Relaxed structures from a DFT study of atomic C adsorbed on Al-terminated θ-CuAl2(001)

They can include metastable forms and reference structures, such as a clean host or a free molecule. Learned potentials proposed many of the starting structures, and made any amorphous part.

A slab (Al64CCu24), relaxed in rev-vdW-DF2 with the first 48 atoms held:
89
Lattice="12.0884 0 0 0 12.0884 0 0 0 22.5" pbc="T T F"
Al 3.979 0.957 6
Al 10.023 0.957 6
Al 0.957 2.065 6
Al 7.001 2.065 6
Al 5.088 3.979 6
Al 11.132 3.979 6
Al 2.065 5.088 6
Al 8.11 5.088 6
Al 3.979 7.001 6
Al 10.023 7.001 6
Al 0.957 8.11 6
Al 7.001 8.11 6
Al 5.088 10.023 6
Al 11.132 10.023 6
Al 2.065 11.132 6
Al 8.11 11.132 6
Cu 0 0 7.218
Cu 6.044 0 7.218
Cu 3.022 3.022 7.218
Cu 9.066 3.022 7.218
Cu 0 6.044 7.218
Cu 6.044 6.044 7.218
Cu 3.022 9.066 7.218
Cu 9.066 9.066 7.218
Al 2.065 0.957 8.435
Al 8.11 0.957 8.435
Al 5.088 2.065 8.435
Al 11.132 2.065 8.435
Al 0.957 3.979 8.435
Al 7.001 3.979 8.435
Al 3.979 5.088 8.435
Al 10.023 5.088 8.435
Al 2.065 7.001 8.435
Al 8.11 7.001 8.435
Al 5.088 8.11 8.435
Al 11.132 8.11 8.435
Al 0.957 10.023 8.435
Al 7.001 10.023 8.435
Al 3.979 11.132 8.435
Al 10.023 11.132 8.435
Cu 0 0 9.653
Cu 6.044 0 9.653
Cu 3.022 3.022 9.653
Cu 9.066 3.022 9.653
Cu 0 6.044 9.653
Cu 6.044 6.044 9.653
Cu 3.022 9.066 9.653
Cu 9.066 9.066 9.653
Al 9.992 0.935 10.784
Al 3.991 0.971 10.793
Al 0.935 2.097 10.784
Al 5.118 3.944 10.798
Al 11.117 3.992 10.793
Al 8.144 5.118 10.798
Al 3.944 6.97 10.798
Al 0.971 8.097 10.792
Al 6.97 8.144 10.798
Al 11.153 9.992 10.784
Al 8.097 11.118 10.793
Al 2.097 11.153 10.784
Al 7.036 2.028 10.883
Al 2.028 5.052 10.883
Al 10.061 7.037 10.884
Al 5.052 10.061 10.883
Cu 0 0 11.886
Cu 6.044 6.045 12.107
Cu 6.044 0 12.207
Cu 9.128 2.949 12.181
Cu 2.95 2.961 12.181
Cu 0 6.044 12.207
Cu 2.96 9.139 12.182
Cu 9.139 9.128 12.182
Al 8.312 0.687 13.064
Al 5.132 2.153 13.109
Al 0.688 3.776 13.064
Al 7.027 3.971 13.102
Al 3.971 5.061 13.103
Al 9.936 5.131 13.109
Al 2.153 6.956 13.108
Al 8.118 7.027 13.102
Al 5.061 8.118 13.102
Al 11.402 8.313 13.064
Al 6.957 9.936 13.109
Al 3.776 11.401 13.064
Al 1.75 1.026 13.469
Al 11.063 1.751 13.469
Al 1.025 10.339 13.47
Al 10.338 11.064 13.469
C 0 0.001 13.896

A slab (Al64CCu24), relaxed in rev-vdW-DF2 with the first 48 atoms held:
89
Lattice="12.0884 0 0 0 12.0884 0 0 0 22.5" pbc="T T F"
Al 3.979 0.957 6
Al 10.023 0.957 6
Al 0.957 2.065 6
Al 7.001 2.065 6
Al 5.088 3.979 6
Al 11.132 3.979 6
Al 2.065 5.088 6
Al 8.11 5.088 6
Al 3.979 7.001 6
Al 10.023 7.001 6
Al 0.957 8.11 6
Al 7.001 8.11 6
Al 5.088 10.023 6
Al 11.132 10.023 6
Al 2.065 11.132 6
Al 8.11 11.132 6
Cu 0 0 7.218
Cu 6.044 0 7.218
Cu 3.022 3.022 7.218
Cu 9.066 3.022 7.218
Cu 0 6.044 7.218
Cu 6.044 6.044 7.218
Cu 3.022 9.066 7.218
Cu 9.066 9.066 7.218
Al 2.065 0.957 8.435
Al 8.11 0.957 8.435
Al 5.088 2.065 8.435
Al 11.132 2.065 8.435
Al 0.957 3.979 8.435
Al 7.001 3.979 8.435
Al 3.979 5.088 8.435
Al 10.023 5.088 8.435
Al 2.065 7.001 8.435
Al 8.11 7.001 8.435
Al 5.088 8.11 8.435
Al 11.132 8.11 8.435
Al 0.957 10.023 8.435
Al 7.001 10.023 8.435
Al 3.979 11.132 8.435
Al 10.023 11.132 8.435
Cu 0 0 9.653
Cu 6.044 0 9.653
Cu 3.022 3.022 9.653
Cu 9.066 3.022 9.653
Cu 0 6.044 9.653
Cu 6.044 6.044 9.653
Cu 3.022 9.066 9.653
Cu 9.066 9.066 9.653
Al 2.075 5.123 10.72
Al 3.973 0.973 10.81
Al 10.034 0.968 10.846
Al 0.955 2.113 10.816
Al 6.99 2.086 10.812
Al 5.097 3.992 10.816
Al 11.143 3.998 10.84
Al 8.171 5.092 10.8
Al 10.018 7.014 10.804
Al 0.926 8.146 10.769
Al 6.981 8.123 10.819
Al 5.094 10.014 10.841
Al 11.124 10.039 10.822
Al 2.092 11.165 10.816
Al 8.129 11.158 10.803
Al 3.968 7.053 10.915
Cu 0.027 0.039 12.128
Cu 6.059 0.015 12.105
Cu 9.098 3.03 12.14
Cu 3.041 3.135 12.144
Cu 6.178 5.976 12.089
Cu 0 6.08 12.12
Cu 9.044 9.108 12.116
Cu 3.018 9.131 12.163
Al 3.905 5.259 13.009
Al 8.144 0.945 13.113
Al 2.082 1.051 13.131
Al 11.246 2.173 13.104
Al 6.949 3.861 13.103
Al 9.977 5.153 13.114
C 3.615 7.241 13.076
Al 11.072 8.154 13.133
Al 0.889 10.047 13.106
Al 6.973 10.049 13.122
Al 10.019 11.185 13.133
Al 3.925 11.272 13.087
Al 5.066 2.039 13.154
Al 0.988 4.066 13.159
Al 8.142 7.037 13.16
Al 1.659 7.318 13.354
Al 5.367 8.042 13.352

A slab (Al64CCu24), relaxed in rev-vdW-DF2 with the first 48 atoms held:
89
Lattice="12.0884 0 0 0 12.0884 0 0 0 22.5" pbc="T T F"
Al 3.979 0.957 6
Al 10.023 0.957 6
Al 0.957 2.065 6
Al 7.001 2.065 6
Al 5.088 3.979 6
Al 11.132 3.979 6
Al 2.065 5.088 6
Al 8.11 5.088 6
Al 3.979 7.001 6
Al 10.023 7.001 6
Al 0.957 8.11 6
Al 7.001 8.11 6
Al 5.088 10.023 6
Al 11.132 10.023 6
Al 2.065 11.132 6
Al 8.11 11.132 6
Cu 0 0 7.218
Cu 6.044 0 7.218
Cu 3.022 3.022 7.218
Cu 9.066 3.022 7.218
Cu 0 6.044 7.218
Cu 6.044 6.044 7.218
Cu 3.022 9.066 7.218
Cu 9.066 9.066 7.218
Al 2.065 0.957 8.435
Al 8.11 0.957 8.435
Al 5.088 2.065 8.435
Al 11.132 2.065 8.435
Al 0.957 3.979 8.435
Al 7.001 3.979 8.435
Al 3.979 5.088 8.435
Al 10.023 5.088 8.435
Al 2.065 7.001 8.435
Al 8.11 7.001 8.435
Al 5.088 8.11 8.435
Al 11.132 8.11 8.435
Al 0.957 10.023 8.435
Al 7.001 10.023 8.435
Al 3.979 11.132 8.435
Al 10.023 11.132 8.435
Cu 0 0 9.653
Cu 6.044 0 9.653
Cu 3.022 3.022 9.653
Cu 9.066 3.022 9.653
Cu 0 6.044 9.653
Cu 6.044 6.044 9.653
Cu 3.022 9.066 9.653
Cu 9.066 9.066 9.653
Al 3.968 0.949 10.807
Al 10.018 0.952 10.795
Al 0.928 2.056 10.759
Al 7.002 2.065 10.782
Al 5.085 3.981 10.809
Al 11.122 3.951 10.76
Al 8.117 5.099 10.807
Al 10.015 6.99 10.807
Al 0.958 8.108 10.809
Al 7.01 8.138 10.759
Al 5.116 10.033 10.76
Al 11.13 10.024 10.782
Al 2.076 11.139 10.807
Al 8.114 11.137 10.795
Al 2.059 5.081 10.869
Al 3.984 7.006 10.868
Cu 6.067 0.014 12.12
Cu 9.052 2.999 12.12
Cu 9.08 9.089 12.12
Cu 12.066 12.075 12.12
Cu 2.929 3.032 12.161
Cu 0.011 5.952 12.16
Cu 6.033 6.137 12.16
Cu 3.115 9.055 12.16
Al 2.078 0.905 13.099
Al 5.05 2.122 13.097
Al 0.428 3.45 13.084
Al 6.945 4.018 13.098
Al 3.951 5.115 13.125
Al 9.972 5.099 13.1
Al 2.093 6.973 13.125
Al 8.159 6.99 13.1
Al 11.188 8.072 13.098
Al 5.613 8.635 13.083
Al 0.996 9.968 13.098
Al 3.969 11.181 13.101
Al 7.792 1.274 13.351
Al 10.341 10.814 13.351
Al 10.469 1.403 13.536
Al 7.662 10.685 13.536
C 9.066 0 14.132

A slab (Al64CCu24), relaxed in rev-vdW-DF2 with the first 48 atoms held:
89
Lattice="12.0884 0 0 0 12.0884 0 0 0 22.5" pbc="T T F"
Al 3.979 0.957 6
Al 10.023 0.957 6
Al 0.957 2.065 6
Al 7.001 2.065 6
Al 5.088 3.979 6
Al 11.132 3.979 6
Al 2.065 5.088 6
Al 8.11 5.088 6
Al 3.979 7.001 6
Al 10.023 7.001 6
Al 0.957 8.11 6
Al 7.001 8.11 6
Al 5.088 10.023 6
Al 11.132 10.023 6
Al 2.065 11.132 6
Al 8.11 11.132 6
Cu 0 0 7.218
Cu 6.044 0 7.218
Cu 3.022 3.022 7.218
Cu 9.066 3.022 7.218
Cu 0 6.044 7.218
Cu 6.044 6.044 7.218
Cu 3.022 9.066 7.218
Cu 9.066 9.066 7.218
Al 2.065 0.957 8.435
Al 8.11 0.957 8.435
Al 5.088 2.065 8.435
Al 11.132 2.065 8.435
Al 0.957 3.979 8.435
Al 7.001 3.979 8.435
Al 3.979 5.088 8.435
Al 10.023 5.088 8.435
Al 2.065 7.001 8.435
Al 8.11 7.001 8.435
Al 5.088 8.11 8.435
Al 11.132 8.11 8.435
Al 0.957 10.023 8.435
Al 7.001 10.023 8.435
Al 3.979 11.132 8.435
Al 10.023 11.132 8.435
Cu 0 0 9.653
Cu 6.044 0 9.653
Cu 3.022 3.022 9.653
Cu 9.066 3.022 9.653
Cu 0 6.044 9.653
Cu 6.044 6.044 9.653
Cu 3.022 9.066 9.653
Cu 9.066 9.066 9.653
Al 3.957 0.935 10.803
Al 10.026 0.962 10.818
Al 0.917 2.092 10.814
Al 6.994 2.074 10.825
Al 5.096 3.972 10.825
Al 11.091 4.01 10.838
Al 2.096 5.109 10.79
Al 8.138 5.117 10.831
Al 3.984 7.003 10.818
Al 0.933 8.113 10.784
Al 7.032 8.068 10.838
Al 5.115 9.983 10.814
Al 11.135 10 10.784
Al 8.132 11.164 10.789
Al 10.021 6.999 10.867
Al 2.053 11.12 10.86
Cu 3.006 3.032 12.117
Cu 0.024 6.045 12.077
Cu 2.973 9.072 12.149
Cu 9.067 9.091 12.076
Cu 0.005 12.041 12.149
Cu 6.053 12.072 12.118
Cu 9.059 3.052 12.156
Cu 6.073 6.037 12.156
Al 2.099 0.934 13.094
Al 8.155 0.91 13.095
Al 5.077 2.055 13.11
Al 11.166 2.072 13.116
Al 6.926 3.905 13.097
Al 0.918 3.968 13.093
Al 3.93 5.133 13.095
Al 2.056 6.982 13.117
Al 5.094 8.145 13.114
Al 0.667 9.735 13.058
Al 6.991 9.986 13.093
Al 10.004 11.123 13.117
Al 3.954 11.167 13.094
Al 10.142 4.959 13.313
Al 7.973 7.128 13.317
Al 10.88 7.859 13.534
C 9.588 6.572 14.194
